Relaxed structures from a DFT study of the reaction Si-O + HCl → Si-Cl + H-O of one molecule with one Si-O bond in phosphosilicate glass with one P to eight Si (modelled as Si32P4O74)

They can include metastable forms, forms that only their symmetry keeps from distorting, and reference structures, such as a clean host or a free molecule. Many lattices were held, and may come from another functional. Learned potentials proposed many of the starting structures, and made any amorphous part.

A cell of the film with the gas or its products, at a minimum along the reaction's path (1 Cl, 1 H, 74 O, 4 P and 32 Si atoms), relaxed in r2SCAN+rVV10:
112
Lattice="12.0731 -0.0934 -0.0073 -0.094 11.4388 0.0469 -0.0072 0.0464 11.8446" pbc="T T T"
O 0.411 0.677 0.081
O 3.058 1.069 0.105
Si 4.069 5.997 0.178
O 5.609 1.673 0.278
O 9.956 11.057 0.336
Si 7.181 1.404 0.406
O 1.354 3.093 0.359
Si 8.604 10.191 0.391
O 7.512 4.835 0.466
O 7.359 11.232 0.517
Si 1.626 1.526 0.66
O 10.028 2.743 0.742
Si 1.454 4.635 0.758
P 6.932 6.137 0.765
O 4.027 9.89 0.757
O 3.006 5.052 0.932
O 5.405 6.145 1.107
O 8.644 9.258 1.718
O 7.689 2.18 1.761
O 7.611 6.838 2.001
O 6.09 8.906 2.033
Si 9.216 2.624 2.145
O 1.588 1.249 2.242
O 0.697 4.83 2.2
Si 4.678 9.638 2.192
O 0.752 7.397 2.381
H 6.446 3.43 2.504
Si 7.532 8.399 2.51
O 9.427 4.003 2.979
O 4.891 11.064 2.962
O 9.707 1.441 3.118
P 0.57 6.131 3.071
O 3.725 8.693 3.116
Cl 5.814 4.067 3.436
Si 1.143 0.341 3.474
O 1.831 10.388 3.577
O 11.564 11.285 3.587
O 11.231 5.856 3.729
O 7.725 8.544 4.109
Si 10.289 0.396 4.185
Si 10.314 4.582 4.199
O 1.628 5.851 4.209
Si 2.831 9.373 4.295
O 9.155 10.657 4.553
Si 5.049 11.165 4.576
O 1.559 1.277 4.723
O 11.344 3.469 4.788
O 4.823 1.26 4.998
O 6.544 10.763 4.988
Si 7.88 9.847 5.093
O 2.037 8.283 5.185
O 3.898 10.21 5.221
O 9.355 5.052 5.418
O 4.014 6.626 5.351
Si 2.382 6.711 5.367
O 10.608 1.105 5.611
Si 11.207 2.519 6.108
Si 1.694 1.387 6.299
O 5.068 3.346 6.275
P 4.678 1.852 6.44
O 6.094 5.682 6.648
Si 5.002 6.861 6.631
O 3.147 1.958 6.707
O 5.822 8.234 6.682
O 8.044 9.449 6.663
O 0.557 2.379 6.848
O 1.857 6.08 6.766
O 7.641 3.603 6.866
Si 9.07 4.353 6.859
O 1.453 11.291 6.919
O 10.209 3.238 7.145
Si 6.173 4.164 7.166
O 5.431 1.155 7.475
Si 6.876 8.958 7.689
O 4.049 6.86 7.949
O 9.099 5.436 8.049
O 3.488 10.533 8.067
Si 2.692 5.992 8.158
P 1.998 10.906 8.335
O 6.105 10.153 8.448
O 3.166 4.489 8.531
O 5.785 4.092 8.728
O 1.263 9.558 8.662
O 7.455 7.987 8.856
Si 4.711 10.471 9.176
O 1.907 0.521 9.288
O 11.408 5.626 9.29
O 1.836 6.59 9.365
Si 9.816 5.434 9.499
Si 4.397 4.174 9.559
O 4.849 0.296 10.103
O 4.29 9.198 10.104
O 9.603 4.026 10.24
Si 0.455 6.46 10.182
Si 0.611 9.42 10.189
O 11.501 10.412 10.228
O 10.544 1.518 10.345
O 4.071 2.807 10.291
O 9.244 6.719 10.308
Si 8.064 7.819 10.346
O -0.044 7.973 10.432
O 4.507 5.393 10.619
O 8.488 9.272 10.924
O 8.036 2.044 11.01
Si 9.551 2.63 11.021
Si 11.171 0.226 11.11
Si 4.37 1.457 11.102
O 1.86 9.568 11.206
O 6.964 7.234 11.425
Si 3.374 9.04 11.425
O 0.703 5.615 11.527
O 3.386 7.483 11.832

A cell of the film with the gas or its products, at a minimum along the reaction's path (1 Cl, 1 H, 74 O, 4 P and 32 Si atoms), relaxed in r2SCAN+rVV10:
112
Lattice="12.0731 -0.0934 -0.0073 -0.094 11.4388 0.0469 -0.0072 0.0464 11.8446" pbc="T T T"
Si 4.075 5.955 0.105
O 0.302 0.662 0.311
Si 6.998 0.967 0.305
O 5.462 1.419 0.272
O 7.567 4.955 0.332
Si 8.557 10.056 0.258
O 9.836 11.011 0.439
O 1.218 3.112 0.462
Si 1.559 1.547 0.731
Si 1.436 4.672 0.739
P 6.925 6.199 0.719
O 3.996 9.858 0.708
O 3.024 4.977 0.839
O 9.611 2.856 0.993
O 5.397 6.1 1.057
O 8.43 9.266 1.654
O 7.495 0.965 1.855
O 7.528 6.853 2.02
O 0.72 5.009 2.178
O 5.899 8.824 2.212
Si 4.529 9.65 2.196
O 1.733 1.248 2.304
O 0.783 7.569 2.336
H 6.931 1.44 2.48
Si 9.134 3.108 2.509
Si 7.409 8.412 2.542
O 4.786 11.099 2.905
Cl 7.199 3.625 3.008
O 9.978 4.395 3.017
P 0.761 6.308 3.056
O 3.444 8.839 3.086
O 11.498 0.252 3.395
Si 1.028 0.496 3.53
O 9.468 1.877 3.494
O 1.513 10.461 3.832
O 2.021 6.016 3.955
O 11.637 6.059 4.058
O 7.751 8.631 4.11
Si 10.184 0.654 4.249
Si 10.663 4.796 4.408
Si 2.662 9.485 4.356
O 9.09 10.854 4.538
Si 4.98 11.216 4.512
O 1.439 1.444 4.774
O 4.795 1.343 4.864
O 6.469 10.8 4.927
O 11.552 3.58 5.009
Si 7.856 9.964 5.063
O 3.808 10.318 5.189
Si 2.542 6.769 5.293
O 4.165 6.771 5.306
O 2.042 8.311 5.281
O 9.566 5.178 5.544
O 10.675 1.169 5.711
O 5.121 3.407 6.136
Si 1.709 1.449 6.34
P 4.703 1.917 6.321
Si 11.284 2.564 6.257
O 3.184 2.032 6.645
O 1.983 5.972 6.594
Si 5.067 6.919 6.648
O 8.04 9.584 6.642
O 7.681 3.643 6.712
O 6.149 5.732 6.662
O 5.866 8.293 6.72
Si 9.111 4.376 6.888
O 1.503 11.317 6.859
O 0.601 2.377 7.044
Si 6.217 4.185 7.084
O 10.224 3.258 7.247
O 5.473 1.185 7.317
Si 6.927 9.032 7.696
O 4.044 6.857 7.913
O 3.453 10.434 8.036
O 8.998 5.363 8.146
Si 2.702 5.942 8.055
P 1.986 10.906 8.291
O 3.201 4.461 8.476
O 6.114 10.188 8.473
O 5.811 4.033 8.639
O 1.153 9.621 8.624
O 7.526 8.027 8.828
Si 4.677 10.42 9.146
O 1.937 0.548 9.222
O 1.736 6.529 9.184
O 11.331 5.507 9.341
Si 4.44 4.159 9.498
Si 9.742 5.307 9.581
O 4.705 0.296 9.988
Si 0.411 6.433 10.099
O 4.297 9.147 10.082
Si 0.553 9.433 10.168
O 4.115 2.832 10.299
O 9.476 3.933 10.348
Si 8.109 7.769 10.317
O 11.988 7.866 10.307
O 11.492 10.467 10.349
O 9.188 6.593 10.367
O 4.55 5.404 10.532
O 10.438 1.562 10.649
O 8.805 9.108 10.859
Si 4.252 1.417 11.037
O 1.842 9.516 11.142
O 7.857 1.976 11.175
Si 11.089 0.22 11.289
Si 9.338 2.619 11.252
O 6.942 7.366 11.431
Si 3.353 8.992 11.382
O 0.755 5.655 11.468
O 7.189 10.915 11.74
O 2.893 1.146 11.836
O 3.364 7.434 11.788

A cell of the film after the reaction (1 Cl, 1 H, 74 O, 4 P and 32 Si atoms), relaxed in r2SCAN+rVV10:
112
Lattice="12.0731 -0.0934 -0.0073 -0.094 11.4388 0.0469 -0.0072 0.0464 11.8446" pbc="T T T"
Si 4.074 5.951 0.111
O 0.297 0.664 0.323
Si 6.993 0.987 0.292
O 5.457 1.439 0.253
O 7.565 4.947 0.33
Si 8.548 10.063 0.257
O 9.829 11.015 0.434
O 1.22 3.112 0.463
Si 1.558 1.548 0.733
Si 1.436 4.673 0.744
P 6.926 6.193 0.717
O 4.003 9.857 0.705
O 3.024 4.977 0.852
O 9.602 2.853 0.993
O 5.399 6.095 1.058
O 8.427 9.269 1.652
O 7.486 1.022 1.844
O 7.534 6.851 2.014
O 0.715 5.011 2.18
O 5.899 8.815 2.212
Si 4.534 9.648 2.195
O 1.739 1.253 2.306
O 0.773 7.573 2.342
H 6.891 1.47 2.462
Si 9.127 3.099 2.511
Si 7.412 8.408 2.54
O 4.799 11.097 2.902
Cl 7.205 3.648 3.035
O 9.988 4.378 3.018
P 0.753 6.31 3.059
O 3.444 8.841 3.083
O 11.502 0.254 3.395
Si 1.032 0.5 3.531
O 9.461 1.866 3.495
O 1.518 10.466 3.83
O 2.015 6.018 3.958
O 11.63 6.054 4.061
O 7.755 8.625 4.108
Si 10.186 0.649 4.25
Si 10.663 4.786 4.41
Si 2.666 9.489 4.354
O 9.1 10.843 4.538
Si 4.989 11.214 4.511
O 1.439 1.446 4.776
O 4.802 1.341 4.862
O 6.478 10.798 4.925
O 11.557 3.577 5.018
Si 7.863 9.957 5.062
O 3.816 10.318 5.186
Si 2.539 6.773 5.294
O 4.162 6.766 5.305
O 2.045 8.317 5.28
O 9.562 5.165 5.544
O 10.675 1.166 5.713
O 5.125 3.403 6.138
Si 1.712 1.445 6.342
P 4.706 1.913 6.32
Si 11.286 2.558 6.263
O 3.187 2.029 6.643
O 1.976 5.984 6.597
Si 5.067 6.916 6.644
O 8.044 9.577 6.64
O 7.682 3.639 6.727
O 6.149 5.729 6.662
O 5.868 8.29 6.712
Si 9.113 4.371 6.893
O 1.509 11.31 6.854
O 0.602 2.367 7.051
Si 6.217 4.183 7.089
O 5.473 1.177 7.317
O 10.226 3.252 7.253
Si 6.928 9.027 7.692
O 4.046 6.86 7.911
O 3.453 10.419 8.036
O 9.006 5.365 8.146
Si 2.7 5.952 8.056
P 1.988 10.9 8.287
O 3.194 4.468 8.471
O 6.115 10.182 8.469
O 5.803 4.035 8.643
O 1.148 9.62 8.624
O 7.523 8.019 8.823
Si 4.679 10.41 9.145
O 1.942 0.546 9.215
O 1.741 6.542 9.189
O 11.337 5.516 9.342
Si 4.427 4.157 9.495
Si 9.748 5.314 9.582
O 4.701 0.286 9.987
Si 0.416 6.439 10.104
O 4.306 9.136 10.082
Si 0.556 9.437 10.171
O 4.09 2.823 10.277
Si 8.105 7.77 10.315
O 11.99 7.871 10.319
O 9.486 3.942 10.353
O 9.191 6.6 10.367
O 11.497 10.472 10.354
O 4.54 5.393 10.539
O 10.445 1.568 10.65
O 8.787 9.116 10.854
Si 4.241 1.414 11.025
O 1.851 9.519 11.138
O 7.861 1.979 11.154
Si 9.341 2.623 11.25
Si 11.088 0.224 11.292
O 6.94 7.359 11.427
Si 3.359 8.989 11.382
O 0.761 5.656 11.47
O 2.889 1.14 11.833
O 3.366 7.432 11.794
O 7.18 10.927 11.753

A cell of the film with the gas or its products, at a minimum along the reaction's path (1 Cl, 1 H, 74 O, 4 P and 32 Si atoms), relaxed in r2SCAN+rVV10:
112
Lattice="12.1253 0.0608 -0.2685 0.059 11.2453 0.1404 -0.2671 0.1407 11.6367" pbc="T T T"
O 10.003 8.423 -0.108
O 11.116 3.565 0.031
O 2.418 3.984 0.087
Si 10.984 7.175 0.095
O 3.027 10.425 0.202
Si 6.425 8.001 0.332
O 5 8.761 0.33
Si 9.052 9.66 0.347
O 7.135 1.992 0.615
O 5.402 0.058 0.669
O 7.602 9.042 0.715
Si 3.492 3.076 0.861
Si 4.396 10.105 0.974
O 0.866 0.136 1.309
O 6.293 6.777 1.368
O 10.972 6.648 1.638
O 9.625 10.419 1.632
O 2.749 1.919 1.698
O 4.286 4.03 1.887
Si 7.582 2.299 2.163
O 8.457 3.666 2.316
Si 1.528 1.132 2.403
O 4.184 9.895 2.549
O 1.647 6.513 2.623
O 8.509 1.157 2.798
O 0.377 2.118 2.941
O 6.202 2.553 3.001
Si 5.975 6.721 2.953
P 10.508 6.915 3.098
Si 9.174 10.9 3.103
Si 5.203 3.82 3.186
O 6.032 5.187 3.426
O 9.441 5.838 3.399
O 4.564 7.425 3.386
O 10.076 8.264 3.4
O 2.167 0.338 3.638
Si 9.191 4.238 3.637
O 7.159 7.528 3.682
O 7.93 10.085 3.7
P 1.122 5.95 3.846
O 10.645 3.595 3.861
O 1.05 4.404 3.945
Si 4.332 8.971 3.864
O 11.766 6.467 3.968
O 10.453 10.875 4.079
Si 0.06 3.107 4.154
O 4.253 3.595 4.473
Si 7.2 8.921 4.5
O 5.651 9.385 4.725
O 3.022 9.259 4.766
O 8.28 4.014 4.949
O 1.94 6.403 5.121
Si 2.222 10.641 5.078
Si 11.244 10.568 5.447
O 0.702 10.299 5.466
O 0.42 2.411 5.56
O 7.956 8.617 5.878
Si 4.455 3.873 6.049
O 2.923 0.187 6.125
O 10.912 0.639 6.206
O 5.997 4.223 6.349
O 10.774 9.29 6.324
Si 7.6 4.456 6.358
O 3.577 5.185 6.512
Si 11.735 1.962 6.598
P 2.12 5.757 6.568
O 7.977 6.007 6.593
O 3.876 2.598 6.815
O 1.058 4.835 6.936
O 10.676 3.055 7.118
Si 7.967 7.545 7.078
Si 3.755 1.035 7.201
O 5.241 0.46 7.409
O 2.251 7.035 7.448
O 8.165 3.52 7.553
O 6.618 7.796 7.899
Si 10.441 8.998 7.878
O 9.268 7.888 7.969
O 0.597 1.488 8.057
Si 9.542 3.076 8.261
O 7.654 11.238 8.411
O 10.089 10.386 8.619
O 3.041 0.949 8.655
O 11.688 8.402 8.709
O 4.304 7.584 8.921
Si 6.116 11.296 8.875
Si 2.774 7.201 9.007
O 9.434 1.672 9.057
Si 1.737 1.764 9.146
O 2.035 3.337 9.233
Si 5.745 8.227 9.154
O 9.963 4.229 9.323
Si 9.014 11.371 9.27
O 5.631 9.829 9.35
O 2.546 5.811 9.761
O 1.991 8.37 9.772
O 5.914 1.123 9.951
Si 1.7 4.538 10.241
O 0.11 4.91 10.202
Si 0.481 8.625 10.27
P 10.825 4.635 10.548
Cl 6.936 4.731 10.478
O 6.423 7.597 10.478
O 1.3 1.273 10.613
O 10.21 6.049 10.848
O 0.354 10.129 10.832
O 8.706 10.883 10.783
H 7.387 3.629 10.963
Si 5.553 1.511 11.48
O 4.304 2.546 11.481
O 0.071 7.634 11.493
Si 1.281 11.172 11.638

A cell of the film with the gas or its products, at a minimum along the reaction's path (1 Cl, 1 H, 74 O, 4 P and 32 Si atoms), relaxed in r2SCAN+rVV10:
112
Lattice="12.1253 0.0608 -0.2685 0.059 11.2453 0.1404 -0.2671 0.1407 11.6367" pbc="T T T"
O 10.735 3.499 -0.045
O 2.107 4.077 0.096
Si 10.948 7.126 0.117
O 10.111 8.484 0.058
Si 1.536 11.038 0.136
O 5.192 9.312 0.207
H 9.077 2.233 0.28
Si 6.462 8.318 0.26
Si 9.139 9.725 0.486
O 3.034 10.639 0.586
O 5.383 0.627 0.736
O 8.298 1.834 0.713
Si 3.198 3.097 0.768
O 7.713 9.095 0.9
O 6.084 7.024 1.142
Si 4.56 10.508 1.091
O 0.645 0.307 1.287
O 4.336 3.878 1.604
O 10.951 6.494 1.63
O 9.651 10.595 1.719
O 2.486 2.099 1.802
Si 8.056 2.333 2.223
O 8.876 3.723 2.432
Si 1.3 1.223 2.45
O 6.498 2.681 2.58
O 1.701 6.425 2.557
Si 5.927 6.839 2.741
O 4.606 10.139 2.655
Si 5.365 3.807 2.845
O 0.213 2.195 3.145
O 6.018 5.27 3.055
P 10.567 6.946 3.072
O 8.661 1.216 3.229
O 10.2 8.336 3.214
O 4.564 7.557 3.293
Si 9.277 10.931 3.252
O 7.162 7.58 3.47
O 1.971 0.284 3.558
O 9.48 5.973 3.582
Si 9.336 4.362 3.815
P 1.186 5.99 3.835
O 11.836 6.521 3.925
Si 4.473 9.082 3.878
O 8.068 10.058 3.856
O 1.173 4.447 4.084
O 10.643 10.764 4.081
O 4.538 3.524 4.221
O 10.779 3.847 4.274
Si 0.129 3.204 4.393
Si 7.283 8.831 4.495
O 3.103 9.359 4.681
O 8.241 4.035 4.936
O 5.757 9.294 4.852
Si 2.213 10.669 5.037
O 1.945 6.606 5.078
Si 11.309 10.525 5.512
O 0.779 10.243 5.627
O 0.492 2.445 5.766
Si 4.53 3.93 5.783
O 8.021 8.324 5.824
O 2.929 0.321 5.979
O 3.666 5.28 6.137
O 10.857 0.644 6.155
O 6.005 4.317 6.284
Si 7.606 4.385 6.375
O 10.775 9.27 6.385
P 2.263 5.877 6.459
O 3.832 2.743 6.589
Si 11.693 1.901 6.693
O 8.177 5.833 6.781
O 1.217 4.971 6.906
Si 3.733 1.202 7.038
Si 8.003 7.395 7.13
O 5.231 0.628 7.213
O 10.666 2.993 7.295
O 2.539 7.09 7.401
O 8.055 3.288 7.472
O 6.571 7.525 7.85
Si 10.401 9.02 7.938
O 0.49 1.249 8.125
O 9.226 7.908 8.055
Si 9.403 2.998 8.298
O 3.022 1.137 8.492
O 7.49 11.131 8.544
O 9.984 10.424 8.598
O 5.297 9.664 8.75
Si 5.889 11.164 8.669
O 11.663 8.488 8.787
Si 2.786 7.117 9.04
Si 5.699 8.13 9.044
O 9.277 1.634 9.142
Si 1.655 1.706 9.127
O 1.687 3.303 9.224
O 4.362 7.258 9.238
O 9.601 4.275 9.303
Si 8.885 11.324 9.333
O 2.239 5.763 9.671
O 5.382 0.745 9.836
O 2.01 8.329 9.757
Si 1.393 4.523 10.212
O -0.207 4.847 10.172
Si 0.513 8.554 10.33
O 6.576 8.014 10.396
P 10.506 4.631 10.518
O 1.3 1.13 10.573
Cl 6.238 3.39 10.708
O 8.724 10.833 10.847
O 9.988 6.071 10.875
Si 5.09 1.739 11.054
O 0.468 9.976 11.069
O 3.623 2.428 11.167
O 0.042 7.452 11.44

A cell of the film after the reaction (1 Cl, 1 H, 74 O, 4 P and 32 Si atoms), relaxed in r2SCAN+rVV10:
112
Lattice="12.1253 0.0608 -0.2685 0.059 11.2453 0.1404 -0.2671 0.1407 11.6367" pbc="T T T"
O 10.726 3.477 -0.05
O 2.105 4.068 0.105
Si 10.941 7.116 0.121
O 10.103 8.473 0.058
Si 1.538 11.032 0.139
O 5.187 9.312 0.203
H 9.081 2.231 0.276
Si 6.459 8.32 0.259
Si 9.139 9.722 0.484
O 3.034 10.641 0.599
O 5.388 0.623 0.734
O 8.299 1.833 0.706
Si 3.204 3.094 0.773
O 7.708 9.102 0.898
O 6.083 7.028 1.144
Si 4.562 10.506 1.094
O 0.644 0.323 1.28
O 4.342 3.88 1.603
O 10.946 6.493 1.637
O 9.654 10.592 1.716
O 2.5 2.096 1.812
Si 8.06 2.331 2.217
Si 1.301 1.228 2.449
O 8.874 3.724 2.426
O 6.501 2.677 2.577
O 1.681 6.471 2.568
Si 5.932 6.84 2.743
O 4.615 10.133 2.656
Si 5.374 3.808 2.843
O 0.218 2.209 3.137
O 6.031 5.27 3.05
P 10.55 6.95 3.075
O 8.672 1.217 3.222
O 10.17 8.337 3.207
O 4.568 7.551 3.301
Si 9.281 10.929 3.25
O 7.165 7.586 3.471
O 1.958 0.28 3.556
O 9.467 5.973 3.583
Si 9.329 4.361 3.812
P 1.17 6.015 3.841
O 11.818 6.538 3.937
Si 4.475 9.078 3.881
O 8.066 10.067 3.858
O 1.161 4.469 4.072
O 10.649 10.757 4.077
O 4.548 3.53 4.221
O 10.773 3.851 4.27
Si 0.127 3.217 4.385
Si 7.286 8.836 4.497
O 3.105 9.361 4.682
O 8.234 4.036 4.932
O 5.759 9.294 4.856
Si 2.215 10.67 5.036
O 1.929 6.617 5.09
Si 11.313 10.527 5.51
O 0.784 10.244 5.634
O 0.492 2.457 5.757
Si 4.534 3.938 5.782
O 8.026 8.329 5.824
O 2.936 0.329 5.969
O 10.859 0.651 6.144
O 3.657 5.282 6.128
O 6.004 4.336 6.289
Si 7.606 4.392 6.373
O 10.779 9.273 6.386
P 2.255 5.876 6.463
O 3.845 2.745 6.588
Si 11.697 1.906 6.684
O 8.185 5.838 6.779
O 1.214 4.964 6.909
Si 3.743 1.203 7.032
Si 8.008 7.399 7.13
O 5.237 0.62 7.208
O 10.669 2.991 7.296
O 2.533 7.083 7.411
O 8.056 3.292 7.466
O 6.576 7.527 7.85
Si 10.407 9.023 7.939
O 0.501 1.248 8.107
O 9.231 7.913 8.056
Si 9.401 2.997 8.294
O 3.031 1.14 8.486
O 7.491 11.115 8.545
O 9.992 10.43 8.596
Si 5.89 11.158 8.668
O 11.669 8.492 8.789
O 5.292 9.66 8.753
Si 2.787 7.108 9.049
Si 5.699 8.127 9.044
O 9.268 1.634 9.137
Si 1.66 1.698 9.12
O 1.683 3.295 9.232
O 4.363 7.25 9.238
O 9.601 4.272 9.3
Si 8.886 11.322 9.33
O 2.24 5.755 9.682
O 5.388 0.748 9.832
O 2.012 8.319 9.769
O 11.916 4.899 9.915
Si 1.391 4.514 10.22
Si 0.513 8.544 10.339
O 6.575 8.013 10.396
P 10.502 4.618 10.521
O 1.303 1.106 10.557
Cl 6.235 3.392 10.713
O 8.732 10.83 10.845
O 9.98 6.054 10.886
Si 5.093 1.736 11.053
O 0.472 9.957 11.096
O 3.623 2.422 11.17
O 0.032 7.436 11.438

A cell of the film with the gas or its products, at a minimum along the reaction's path (1 Cl, 1 H, 74 O, 4 P and 32 Si atoms), relaxed in r2SCAN+rVV10:
112
Lattice="12.0731 -0.0934 -0.0073 -0.094 11.4388 0.0469 -0.0072 0.0464 11.8446" pbc="T T T"
O 0.289 0.654 0.144
O 2.938 1.044 0.108
Si 4.013 5.93 0.195
O 5.48 1.643 0.319
O 1.242 3.078 0.364
Si 8.473 10.168 0.424
O 9.84 11.008 0.367
Si 7.052 1.391 0.479
O 7.518 4.808 0.473
O 7.237 11.212 0.569
Si 1.516 1.513 0.682
O 9.892 2.731 0.813
Si 1.363 4.618 0.768
P 6.874 6.071 0.796
O 3.95 9.857 0.762
O 2.924 5.006 0.937
O 5.348 5.987 1.149
O 8.515 9.22 1.741
O 7.546 2.15 1.834
O 7.52 6.78 2.048
O 5.963 8.808 2.076
Si 9.058 2.616 2.209
O 0.613 4.817 2.212
Si 4.573 9.588 2.206
O 1.508 1.254 2.268
O 0.648 7.385 2.38
Si 7.424 8.346 2.542
O 9.275 3.997 3.046
O 4.824 11.01 2.97
P 0.462 6.121 3.074
O 3.583 8.677 3.126
O 9.568 1.446 3.194
Si 1.032 0.349 3.494
O 1.714 10.393 3.614
O 11.45 11.307 3.591
O 11.117 5.839 3.713
O 7.634 8.512 4.138
Si 10.184 0.393 4.228
Si 10.207 4.581 4.228
O 1.512 5.85 4.222
Si 2.712 9.366 4.315
O 9.063 10.639 4.604
Si 4.96 11.128 4.583
O 1.44 1.287 4.742
O 11.237 3.465 4.815
O 4.731 1.237 4.96
O 6.448 10.727 5.029
Si 7.789 9.817 5.12
O 1.925 8.279 5.216
O 3.798 10.191 5.231
O 3.899 6.626 5.364
Si 2.265 6.704 5.383
O 9.279 5.078 5.466
O 10.528 1.092 5.655
Si 11.117 2.515 6.138
O 5.018 3.345 6.167
Si 1.609 1.405 6.314
P 4.598 1.861 6.391
O 6 5.682 6.628
Si 4.888 6.844 6.643
O 3.071 1.993 6.672
Cl 11.03 8.046 6.698
O 5.692 8.226 6.719
O 7.946 9.382 6.688
O 1.753 6.053 6.777
H 9.771 7.812 6.776
O 0.473 2.393 6.875
O 7.554 3.606 6.86
Si 8.985 4.353 6.893
O 1.383 11.312 6.942
Si 6.075 4.156 7.129
O 10.119 3.235 7.176
O 5.349 1.181 7.439
Si 6.76 8.934 7.72
O 3.949 6.807 7.968
O 8.989 5.421 8.096
O 3.405 10.535 8.089
Si 2.577 5.961 8.173
P 1.918 10.918 8.36
O 6.019 10.156 8.462
O 3.028 4.455 8.561
O 5.646 4.058 8.676
O 1.18 9.572 8.682
O 7.33 7.956 8.89
Si 4.623 10.45 9.199
O 1.832 0.533 9.314
O 11.297 5.588 9.343
O 1.725 6.584 9.37
Si 4.287 4.136 9.553
Si 9.705 5.408 9.552
O 4.759 0.27 10.127
O 4.214 9.161 10.108
Si 0.349 6.45 10.198
Si 0.522 9.404 10.204
O 3.981 2.771 10.293
O 9.485 3.999 10.286
O 9.131 6.704 10.342
O 11.422 10.408 10.265
O 10.421 1.501 10.415
Si 7.94 7.792 10.385
O 11.919 7.87 10.427
O 4.435 5.346 10.62
O 8.341 9.253 10.954
Si 4.263 1.429 11.124
O 7.91 2.026 11.076
Si 9.423 2.613 11.09
Si 11.057 0.201 11.158
O 1.785 9.498 11.215
Si 3.306 8.991 11.436
O 0.628 5.622 11.549
O 6.852 7.193 11.474
O 3.378 7.441 11.865

A cell of the film with the gas or its products, at a minimum along the reaction's path (1 Cl, 1 H, 74 O, 4 P and 32 Si atoms), relaxed in r2SCAN+rVV10:
112
Lattice="12.0731 -0.0934 -0.0073 -0.094 11.4388 0.0469 -0.0072 0.0464 11.8446" pbc="T T T"
O 3.072 0.991 0.03
O 5.578 1.62 0.087
O 3.441 7.363 0.072
O 0.433 0.637 0.216
Si 4.078 5.909 0.296
Si 7.125 1.363 0.371
O 1.453 3.02 0.503
O 7.614 4.8 0.533
O 7.333 11.187 0.483
Si 8.629 10.214 0.578
O 9.952 11.119 0.559
Si 1.707 1.437 0.727
O 4.066 9.839 0.707
Si 1.487 4.582 0.815
P 6.986 6.081 0.808
O 9.926 2.727 0.907
O 3.01 5.04 1.14
O 5.462 6.028 1.172
O 7.519 2.091 1.773
O 7.657 6.837 2.028
O 8.591 9.381 1.97
O 0.533 4.822 2.124
O 6.041 8.809 2.069
Si 8.999 2.56 2.239
Si 4.65 9.601 2.172
O 1.774 1.039 2.284
O 0.55 7.379 2.368
Si 7.494 8.377 2.571
O 4.888 11.023 2.935
P 0.305 6.098 3.009
O 9.098 3.92 3.126
O 3.647 8.692 3.072
O 9.476 1.376 3.226
O 11.577 -0.075 3.455
Si 1.103 0.236 3.497
O 10.922 5.805 3.546
O 1.619 10.205 3.721
Si 10.223 0.365 4.214
Si 10.102 4.556 4.212
O 1.222 5.776 4.243
O 7.639 8.468 4.187
Si 2.788 9.289 4.316
Si 5.011 11.138 4.552
O 1.519 1.188 4.732
O 11.198 3.476 4.747
O 9.159 10.573 4.663
O 4.805 1.248 4.949
O 6.515 10.745 4.977
H 6.231 7.881 5.119
Si 7.829 9.811 5.136
O 3.723 6.002 5.208
O 2.15 8.103 5.202
O 3.805 10.246 5.178
Si 2.176 6.49 5.331
O 9.281 5.087 5.507
O 10.614 1.081 5.62
O 5.43 8.006 5.661
Si 11.167 2.528 6.077
Si 1.642 1.368 6.3
O 5.069 3.269 6.285
Si 4.806 6.657 6.259
P 4.657 1.778 6.417
O 6.014 5.63 6.549
O 7.911 9.264 6.648
O 3.125 1.879 6.698
O 0.551 2.453 6.77
O 1.651 6.023 6.796
O 7.612 3.606 6.941
Si 9.046 4.346 6.939
O 1.276 11.32 6.995
O 10.183 3.216 7.151
Si 6.126 4.151 7.173
O 5.407 1.027 7.416
O 3.955 6.949 7.629
O 3.297 10.447 8.049
Si 2.649 6.072 8.082
O 9.113 5.387 8.162
Si 7.417 9.549 8.159
O 5.849 9.875 8.244
P 1.842 10.89 8.388
O 3.156 4.595 8.517
O 5.735 4.146 8.734
O 1.078 9.567 8.739
Cl 8.471 11.154 8.805
O 7.691 8.226 9.06
Si 4.561 10.3 9.089
O 11.473 5.583 9.308
O 1.877 6.715 9.332
O 1.83 0.496 9.362
Si 4.332 4.147 9.55
Si 9.889 5.383 9.583
O 4.786 0.144 9.995
O 3.999 2.688 10.091
O 4.174 9.054 10.057
Si 0.529 6.43 10.182
Si 0.545 9.366 10.303
O 9.704 3.994 10.358
O 9.33 6.65 10.423
O 11.434 10.344 10.45
O 10.578 1.507 10.52
Si 8.209 7.795 10.525
O -0.059 7.893 10.532
O 4.425 5.236 10.743
Si 4.33 1.359 10.944
O 8.048 2.044 11.044
Si 9.559 2.616 11.158
Si 11.167 0.206 11.29
O 8.69 9.136 11.263
O 1.837 9.48 11.27
Si 3.356 8.947 11.44
O 0.89 5.51 11.452
O 6.994 7.164 11.455
